Relaxed crystal structures

La4Zn3O9 (Pnma), relaxed in r2SCAN:
{"group": "Pnma", "cell": {"a": 5.508, "b": 28.379, "c": 5.695}, "sites": [["La", "8d", 0.2329, 0.1729, 0.0165], ["La", "8d", 0.2552, 0.0497, 0.9864], ["Zn", "4c", 0.2088, 0.25, 0.5556], ["Zn", "8d", 0.2476, 0.1101, 0.501], ["O", "4c", 0.3462, 0.25, 0.884], ["O", "8d", 0.0165, 0.6192, 0.2655], ["O", "8d", -0.0059, 0.6026, 0.7594], ["O", "8d", 0.2119, 0.6898, 0.9209], ["O", "8d", 0.2586, 0.5303, 0.0702]]}

Bi2ZnO4 (P42/mbc), relaxed in r2SCAN:
{"group": "P4_2/mbc", "cell": {"a": 8.539, "c": 6.209}, "sites": [["Zn", "4d", 0, 0.5, 0.25], ["Bi", "8h", 0.1709, 0.1602, 0], ["O", "8h", 0.0876, 0.6442, 0], ["O", "8g", 0.6748, 0.1748, 0.25]]}

PbZnO2 (P63mc), relaxed in r2SCAN:
{"group": "P6_3mc", "cell": {"a": 9.833, "c": 5.139}, "sites": [["Zn", "6c", 0.4405, 0.5595, 0], ["Pb", "6c", 0.1891, 0.8109, 0.489], ["O", "6c", 0.4464, 0.5536, 0.3945], ["O", "6c", 0.2209, 0.7791, 0.9068]]}

PbZnO2 (P-3m1), relaxed in r2SCAN:
{"group": "P-3m1", "cell": {"a": 9.911, "c": 5.143}, "sites": [["Zn", "6i", 0.4389, 0.5611, 0.8043], ["Pb", "6i", 0.1906, 0.8094, 0.2926], ["O", "6i", 0.4446, 0.5554, 0.2103], ["O", "6i", 0.2217, 0.7783, 0.7133]]}

PbZnO2 (Pnnm), relaxed in r2SCAN:
{"group": "Pnnm", "cell": {"a": 5.144, "b": 17.093, "c": 9.842}, "sites": [["Zn", "4g", 0.8038, 0.0612, 0], ["Zn", "8h", 0.8032, 0.2203, 0.1609], ["Pb", "4g", 0.2925, 0.3107, 0], ["Pb", "8h", 0.2919, 0.0954, 0.2159], ["O", "4g", 0.2093, 0.0559, 0], ["O", "8h", 0.1974, 0.2236, 0.1697], ["O", "4g", 0.7092, 0.2785, 0], ["O", "8h", 0.7112, 0.1106, 0.1688]]}

Zn10Sn3O13 (P-3m1), relaxed in r2SCAN:
{"group": "P-3m1", "cell": {"a": 13.002, "c": 5.272}, "sites": [["Zn", "12j", 0.331, 0.4189, 0.807], ["Zn", "6i", 0.4157, 0.5843, 0.3178], ["Zn", "2d", "1/3", "2/3", 0.8151], ["Sn", "6i", 0.1471, 0.8529, 0.2961], ["O", "12j", 0.3287, 0.4177, 0.1956], ["O", "6i", 0.4166, 0.5834, 0.6927], ["O", "2d", "1/3", "2/3", 0.1907], ["O", "6i", 0.1748, 0.8252, 0.6662]]}

ZnAs2O4 (P42/mbc), relaxed in r2SCAN:
{"group": "P4_2/mbc", "cell": {"a": 8.404, "c": 5.656}, "sites": [["Zn", "4d", 0, 0.5, 0.25], ["As", "8h", 0.1911, 0.1698, 0], ["O", "8h", 0.1045, 0.637, 0], ["O", "8g", 0.6871, 0.1871, 0.25]]}

MgAs2O4 (P42/mbc), relaxed in r2SCAN:
{"group": "P4_2/mbc", "cell": {"a": 8.305, "c": 5.685}, "sites": [["Mg", "4d", 0, 0.5, 0.25], ["As", "8h", 0.187, 0.1709, 0], ["O", "8h", 0.1093, 0.6313, 0], ["O", "8g", 0.6838, 0.1838, 0.25]]}

Zn3Sn3Sb6O16 (Pccm), relaxed in r2SCAN:
{"group": "Pccm", "cell": {"a": 12.122, "b": 12.121, "c": 6.041}, "sites": [["Sn", "2e", 0, 0, 0.25], ["Zn", "2f", 0.5, 0, 0.25], ["Zn", "2g", 0, 0.5, 0.25], ["Zn", "2h", 0.5, 0.5, 0.25], ["Sn", "4q", 0.2761, 0.9034, 0], ["Sb", "4q", 0.7423, 0.4226, 0], ["Sb", "4q", 0.4224, 0.2455, 0], ["Sb", "4q", 0.9169, 0.7423, 0], ["O", "4q", 0.1106, 0.0196, 0], ["O", "4q", 0.617, 0.5222, 0], ["O", "4q", 0.5269, 0.1239, 0], ["O", "4q", 0.0162, 0.6176, 0], ["O", "4i", 0.3339, 0, 0.25], ["O", "4j", 0.8209, 0.5, 0.25], ["O", "4l", 0.5, 0.3231, 0.25], ["O", "4k", 0, 0.82, 0.25]]}

ZnSnO2 (Pnnm), relaxed in r2SCAN:
{"group": "Pnnm", "cell": {"a": 5.141, "b": 16.944, "c": 9.768}, "sites": [["Zn", "4g", 0.8005, 0.0597, 0], ["Zn", "8h", 0.8014, 0.2211, 0.163], ["Sn", "4g", 0.2966, 0.3056, 0], ["Sn", "8h", 0.2957, 0.0979, 0.2077], ["O", "4g", 0.2039, 0.0593, 0], ["O", "8h", 0.1972, 0.2218, 0.1643], ["O", "4g", 0.681, 0.2736, 0], ["O", "8h", 0.6819, 0.1131, 0.1616]]}

ZnTeO4 (P4/m), relaxed in PBEsol:
{"group": "P4/m", "cell": {"a": 10.499, "c": 3.056}, "sites": [["Zn", "4j", 0.3625, 0.1536, 0], ["Te", "4k", 0.147, 0.3174, 0.5], ["O", "4j", 0.1245, 0.1985, 0], ["O", "4j", 0.5588, 0.1751, 0], ["O", "4k", 0.3225, 0.2763, 0.5], ["O", "4k", 0.3547, 0.0281, 0.5]]}

ZnTeO4 (P4/m), relaxed in r2SCAN:
{"group": "P4/m", "cell": {"a": 10.504, "c": 3.045}, "sites": [["Zn", "4j", 0.3636, 0.1535, 0], ["Te", "4k", 0.1467, 0.3173, 0.5], ["O", "4j", 0.1238, 0.2, 0], ["O", "4j", 0.56, 0.1744, 0], ["O", "4k", 0.3206, 0.2759, 0.5], ["O", "4k", 0.3554, 0.0269, 0.5]]}

RbZn4SbTe3O16 (P2/m), relaxed in PBEsol:
{"group": "P2/m", "cell": {"a": 10.536, "b": 6.13, "c": 10.482, "beta": 90.74}, "sites": [["Rb", "1a", 0, 0, 0], ["Rb", "1g", 0.5, 0, 0.5], ["Zn", "4o", 0.3568, 0.2493, 0.1565], ["Zn", "4o", 0.8548, 0.2503, 0.363], ["Sb", "2m", 0.1523, 0, 0.3227], ["Te", "2n", 0.1533, 0.5, 0.319], ["Te", "2m", 0.6773, 0, 0.1498], ["Te", "2n", 0.6827, 0.5, 0.1474], ["O", "4o", 0.1351, 0.2558, 0.1973], ["O", "4o", 0.8004, 0.2451, 0.1275], ["O", "4o", 0.5577, 0.2532, 0.1746], ["O", "4o", 0.8206, 0.2576, 0.5547], ["O", "2m", 0.333, 0, 0.2805], ["O", "2n", 0.3305, 0.5, 0.2825], ["O", "2m", 0.7173, 0, 0.3259], ["O", "2n", 0.7265, 0.5, 0.3223], ["O", "2m", 0.3537, 0, 0.0273], ["O", "2n", 0.3511, 0.5, 0.0287], ["O", "2m", 0.9707, 0, 0.3465], ["O", "2n", 0.9769, 0.5, 0.3488]]}

MgZn2Te3O12 (P4/m), relaxed in PBEsol:
{"group": "P4/m", "cell": {"a": 10.472, "c": 9.182}, "sites": [["Mg", "4j", 0.3574, 0.1549, 0], ["Zn", "8l", 0.3597, 0.1541, 0.333], ["Te", "8l", 0.148, 0.3195, 0.1671], ["Te", "4k", 0.1469, 0.3182, 0.5], ["O", "4j", 0.1334, 0.1983, 0], ["O", "8l", 0.1265, 0.1991, 0.3332], ["O", "4j", 0.5563, 0.173, 0], ["O", "8l", 0.5568, 0.1724, 0.3334], ["O", "8l", 0.3234, 0.2796, 0.1679], ["O", "4k", 0.323, 0.2788, 0.5], ["O", "8l", 0.3509, 0.0279, 0.165], ["O", "4k", 0.3526, 0.0292, 0.5]]}

ZnTeO4 (P2/c), relaxed in PBEsol:
{"group": "P2/c", "cell": {"a": 4.7, "b": 5.666, "c": 5.055, "beta": 94.21}, "sites": [["Zn", "2f", 0.5, 0.6556, 0.25], ["Te", "2e", 0, 0.165, 0.25], ["O", "4g", 0.221, 0.8963, 0.4374], ["O", "4g", 0.2604, 0.3794, 0.4094]]}

ZnTeO4 (P2/c), relaxed in r2SCAN:
{"group": "P2/c", "cell": {"a": 4.701, "b": 5.66, "c": 5.042, "beta": 94.13}, "sites": [["Zn", "2f", 0.5, 0.6541, 0.25], ["Te", "2e", 0, 0.1639, 0.25], ["O", "4g", 0.2183, 0.8962, 0.4375], ["O", "4g", 0.2594, 0.3764, 0.4079]]}

RbZn4SbTe3O16 (P2/m), relaxed in r2SCAN:
{"group": "P2/m", "cell": {"a": 10.54, "b": 6.109, "c": 10.492, "beta": 90.76}, "sites": [["Rb", "1a", 0, 0, 0], ["Rb", "1g", 0.5, 0, 0.5], ["Zn", "4o", 0.3578, 0.2495, 0.1562], ["Zn", "4o", 0.8551, 0.2504, 0.3642], ["Sb", "2m", 0.1522, 0, 0.3225], ["Te", "2n", 0.1532, 0.5, 0.3191], ["Te", "2m", 0.6774, 0, 0.1497], ["Te", "2n", 0.6825, 0.5, 0.1476], ["O", "4o", 0.1343, 0.2564, 0.1987], ["O", "4o", 0.7989, 0.2456, 0.1275], ["O", "4o", 0.5587, 0.2529, 0.1741], ["O", "4o", 0.821, 0.2578, 0.5559], ["O", "2m", 0.3314, 0, 0.2796], ["O", "2n", 0.329, 0.5, 0.282], ["O", "2m", 0.7176, 0, 0.3243], ["O", "2n", 0.7262, 0.5, 0.321], ["O", "2m", 0.354, 0, 0.0257], ["O", "2n", 0.3517, 0.5, 0.0271], ["O", "2m", 0.9719, 0, 0.3475], ["O", "2n", 0.9781, 0.5, 0.3498]]}

CsZn4SbTe3O16 (P-1), relaxed in PBEsol:
{"group": "P-1", "cell": {"a": 10.567, "b": 6.143, "c": 10.925, "alpha": 73.67, "beta": 90.65, "gamma": 90.01}, "sites": [["Cs", "1a", 0, 0, 0], ["Cs", "1f", 0.5, 0, 0.5], ["Zn", "2i", 0.3529, 0.1731, 0.1545], ["Zn", "2i", 0.3566, 0.6702, 0.1596], ["Zn", "2i", 0.8559, 0.0683, 0.3591], ["Zn", "2i", 0.8528, 0.5719, 0.3611], ["Sb", "2i", 0.1532, 0.8378, 0.3241], ["Te", "2i", 0.1524, 0.3395, 0.3219], ["Te", "2i", 0.6744, 0.9247, 0.1507], ["Te", "2i", 0.6801, 0.4259, 0.1479], ["O", "2i", 0.1359, 0.1595, 0.1996], ["O", "2i", 0.1375, 0.6414, 0.1995], ["O", "2i", 0.7972, 0.183, 0.1293], ["O", "2i", 0.797, 0.6877, 0.1294], ["O", "2i", 0.5549, 0.1663, 0.1755], ["O", "2i", 0.5555, 0.659, 0.1739], ["O", "2i", 0.1782, 0.0334, 0.4477], ["O", "2i", 0.1772, 0.5195, 0.447], ["O", "2i", 0.3323, 0.8627, 0.2799], ["O", "2i", 0.3302, 0.3553, 0.286], ["O", "2i", 0.7164, 0.8385, 0.3255], ["O", "2i", 0.7241, 0.337, 0.3237], ["O", "2i", 0.3533, 0.9856, 0.0267], ["O", "2i", 0.3516, 0.4868, 0.029], ["O", "2i", 0.9714, 0.8289, 0.3405], ["O", "2i", 0.9757, 0.325, 0.3514]]}

CsRbZn8Sb2Te6O32 (P-1), relaxed in r2SCAN:
{"group": "P-1", "cell": {"a": 10.545, "b": 6.113, "c": 10.914, "alpha": 73.73, "beta": 90.64, "gamma": 90.01}, "sites": [["Rb", "1a", 0, 0, 0], ["Cs", "1f", 0.5, 0, 0.5], ["Zn", "2i", 0.3556, 0.173, 0.1537], ["Zn", "2i", 0.3593, 0.6711, 0.1587], ["Zn", "2i", 0.8563, 0.0661, 0.3625], ["Zn", "2i", 0.8533, 0.5707, 0.3644], ["Sb", "2i", 0.153, 0.8388, 0.3221], ["Te", "2i", 0.1516, 0.3409, 0.319], ["Te", "2i", 0.6764, 0.9248, 0.1504], ["Te", "2i", 0.6827, 0.4261, 0.1474], ["O", "2i", 0.1339, 0.1589, 0.1983], ["O", "2i", 0.1353, 0.6432, 0.1981], ["O", "2i", 0.7986, 0.1823, 0.1278], ["O", "2i", 0.7984, 0.6898, 0.1278], ["O", "2i", 0.5581, 0.167, 0.1748], ["O", "2i", 0.5587, 0.6588, 0.1734], ["O", "2i", 0.1778, 0.0356, 0.4445], ["O", "2i", 0.1771, 0.5202, 0.4438], ["O", "2i", 0.3313, 0.863, 0.2789], ["O", "2i", 0.3283, 0.3565, 0.2838], ["O", "2i", 0.7172, 0.8389, 0.3243], ["O", "2i", 0.7253, 0.3378, 0.3221], ["O", "2i", 0.3544, 0.9863, 0.0252], ["O", "2i", 0.3514, 0.4875, 0.0276], ["O", "2i", 0.9726, 0.8276, 0.3429], ["O", "2i", 0.9765, 0.325, 0.3513]]}

CsRbZn8Sb2Te6O32 (P-1), relaxed in r2SCAN:
{"group": "P-1", "cell": {"a": 10.301, "b": 6.271, "c": 10.633, "alpha": 73.29, "beta": 89.77, "gamma": 90}, "sites": [["Rb", "1a", 0, 0, 0], ["Cs", "1f", 0.5, 0, 0.5], ["Zn", "2i", 0.3454, 0.157, 0.1598], ["Zn", "2i", 0.8499, 0.0612, 0.3472], ["Zn", "2i", 0.1526, 0.8446, 0.3411], ["Zn", "2i", 0.6525, 0.936, 0.1542], ["Sb", "2i", 0.1495, 0.3288, 0.3311], ["Te", "2i", 0.3497, 0.6691, 0.1699], ["Te", "2i", 0.8311, 0.587, 0.3468], ["Te", "2i", 0.669, 0.4092, 0.1538], ["O", "2i", 0.1537, 0.1612, 0.2041], ["O", "2i", 0.1614, 0.6359, 0.1965], ["O", "2i", 0.7948, 0.1925, 0.1564], ["O", "2i", 0.7949, 0.6466, 0.1499], ["O", "2i", 0.54, 0.1894, 0.1798], ["O", "2i", 0.5415, 0.6523, 0.1543], ["O", "2i", 0.1596, 0.0416, 0.4613], ["O", "2i", 0.1594, 0.5116, 0.4637], ["O", "2i", 0.3552, 0.8285, 0.2943], ["O", "2i", 0.3464, 0.3767, 0.2975], ["O", "2i", 0.7047, 0.8034, 0.3432], ["O", "2i", 0.7, 0.3563, 0.3463], ["O", "2i", 0.3431, 0.949, 0.0411], ["O", "2i", 0.3414, 0.4932, 0.0375], ["O", "2i", 0.9589, 0.8096, 0.3148], ["O", "2i", 0.9549, 0.3523, 0.3389]]}

CsRbZn8Sb2Te6O32 (P2), relaxed in r2SCAN:
{"group": "P2", "cell": {"a": 10.275, "b": 6.235, "c": 10.298, "beta": 90.6}, "sites": [["Rb", "1a", 0, 0.0458, 0], ["Cs", "1d", 0.5, 0.2269, 0.5], ["Zn", "2e", 0.3437, 0.2389, 0.1593], ["Zn", "2e", 0.8453, 0.238, 0.3497], ["Zn", "2e", 0.1542, 0.0133, 0.3418], ["Zn", "2e", 0.6561, 0.0114, 0.1513], ["Sb", "2e", 0.1508, 0.4922, 0.3317], ["Te", "2e", 0.3477, 0.7561, 0.17], ["Te", "2e", 0.8309, 0.7562, 0.3497], ["Te", "2e", 0.6688, 0.4935, 0.1502], ["O", "2e", 0.1513, 0.2626, 0.2056], ["O", "2e", 0.1594, 0.7371, 0.2001], ["O", "2e", 0.7927, 0.2717, 0.151], ["O", "2e", 0.7986, 0.7275, 0.1565], ["O", "2e", 0.541, 0.2782, 0.1611], ["O", "2e", 0.5391, 0.7322, 0.1577], ["O", "2e", 0.1679, 0.2699, 0.4608], ["O", "2e", 0.1667, 0.7382, 0.4634], ["O", "2e", 0.357, 0.9775, 0.2925], ["O", "2e", 0.3478, 0.522, 0.2947], ["O", "2e", 0.7061, 0.9771, 0.3452], ["O", "2e", 0.6973, 0.5239, 0.3406], ["O", "2e", 0.3354, 0.9716, 0.0417], ["O", "2e", 0.3344, 0.5167, 0.0384], ["O", "2e", 0.958, 0.9706, 0.3318], ["O", "2e", 0.9563, 0.52, 0.3377]]}
